Relaxed point defects in InAsSe3 (Cmc21)

Each is one defect in a periodic cell, named by the atoms that it adds and removes. Nearby atoms may have rearranged, and its site needn't be the most stable one. Unless it was free, the lattice is the bulk crystal's, which may come from another functional.

One interstitial F atom (As10FIn10Se30, charge -1), loosely relaxed in r2SCAN+rVV10:
51
Lattice="7.7105 0 -6.597 5.7829 9.7066 0 5.7829 -9.7066 6.597" pbc="T T T"
As 11.637 6.801 -6.433
Se 9.721 4.824 -5.363
Se 11.588 8.045 -4.255
Se 9.656 -1.655 -4.232
Se 7.728 1.506 -4.208
Se 11.315 1.442 -3.935
As 5.743 2.913 -3.249
In 11.645 -3.193 -3.149
In 9.639 6.514 -3.143
In 13.531 6.543 -3.084
As 9.487 2.786 -2.982
As 13.265 2.779 -3.037
Se 9.721 -4.87 -2.088
Se 11.678 4.752 -2.056
Se 7.751 4.948 -2.018
Se 5.806 1.608 -1.277
Se 3.889 -1.562 -0.856
Se 7.702 -1.529 -0.859
Se 11.647 -1.537 -0.902
Se 15.526 -1.494 -0.853
Se 13.434 1.61 -0.893
Se 9.581 1.569 -0.831
Se 17.463 1.635 -0.839
Se 5.843 8.177 -0.824
As 9.778 -2.882 0.14
In 9.65 -6.538 0.15
In 13.597 -6.508 0.202
As 5.87 -2.858 0.199
As 13.604 -2.85 0.163
As 7.778 6.789 0.162
In 4.003 2.895 0.303
In 11.539 3.147 0.302
In 7.588 2.873 0.429
Se 11.603 -4.748 1.128
Se 7.749 -4.853 1.235
Se 5.787 4.771 1.206
F 5.769 1.582 1.274
Se 9.602 4.783 1.253
Se 5.83 -1.606 2.311
Se 9.713 -1.581 2.256
Se 13.542 -1.573 2.301
Se 9.684 -8.168 2.353
Se 11.705 1.516 2.527
Se 7.988 1.44 2.69
As 7.751 -6.803 3.516
In 7.834 -3.1 3.474
In 11.63 -3.126 3.468
As 9.692 2.806 3.596
Se 5.951 -4.786 4.544
Se 9.74 -4.803 4.532
Se 7.779 -8.108 5.639

One interstitial F atom (As10FIn10Se30, charge +1), loosely relaxed in r2SCAN+rVV10:
51
Lattice="7.7105 0 -6.597 5.7829 9.7066 0 5.7829 -9.7066 6.597" pbc="T T T"
As 11.611 6.81 -6.368
Se 9.563 4.723 -5.298
Se 6.571 1.236 -4.422
Se 9.604 -1.566 -4.27
Se 11.481 7.919 -4.14
Se 11.765 1.493 -4.018
F 8.926 1.567 -4.031
In 11.557 -3.063 -3.186
In 13.533 6.538 -3.098
As 9.887 2.782 -2.998
As 13.521 2.878 -3.016
As 5.61 3.027 -2.955
In 9.613 6.418 -3.039
Se 9.765 -4.806 -2.041
Se 7.683 4.841 -2.031
Se 11.655 4.813 -1.973
Se 17.275 1.664 -1.081
Se 3.844 -1.537 -0.861
Se 7.726 -1.519 -0.868
Se 11.625 -1.516 -0.867
Se 9.672 1.548 -0.861
Se 5.712 1.627 -0.905
Se 13.52 1.62 -0.867
Se 15.432 -1.507 -0.796
In 9.625 -6.49 0.202
As 5.842 -2.873 0.172
As 9.694 -2.809 0.195
As 13.541 -2.839 0.224
In 7.695 3.134 0.185
As 7.754 6.852 0.202
In 13.327 -6.587 0.33
In 3.803 3.117 0.283
In 11.574 3.135 0.289
Se 9.613 4.899 1.204
Se 7.699 -4.819 1.275
Se 11.501 -4.805 1.304
Se 5.766 4.83 1.271
Se 9.964 -8.26 2.312
Se 5.793 -1.589 2.308
Se 13.518 -1.625 2.333
Se 9.65 -1.529 2.315
Se 7.691 1.517 2.44
Se 11.545 1.536 2.533
In 7.747 -3.055 3.502
As 9.457 2.908 3.463
In 11.556 -3.047 3.566
As 7.361 -6.751 3.691
Se 5.878 -4.939 4.55
Se 9.661 -4.745 4.622
Se 7.572 -8.089 5.743
Se 11.519 -1.481 5.833
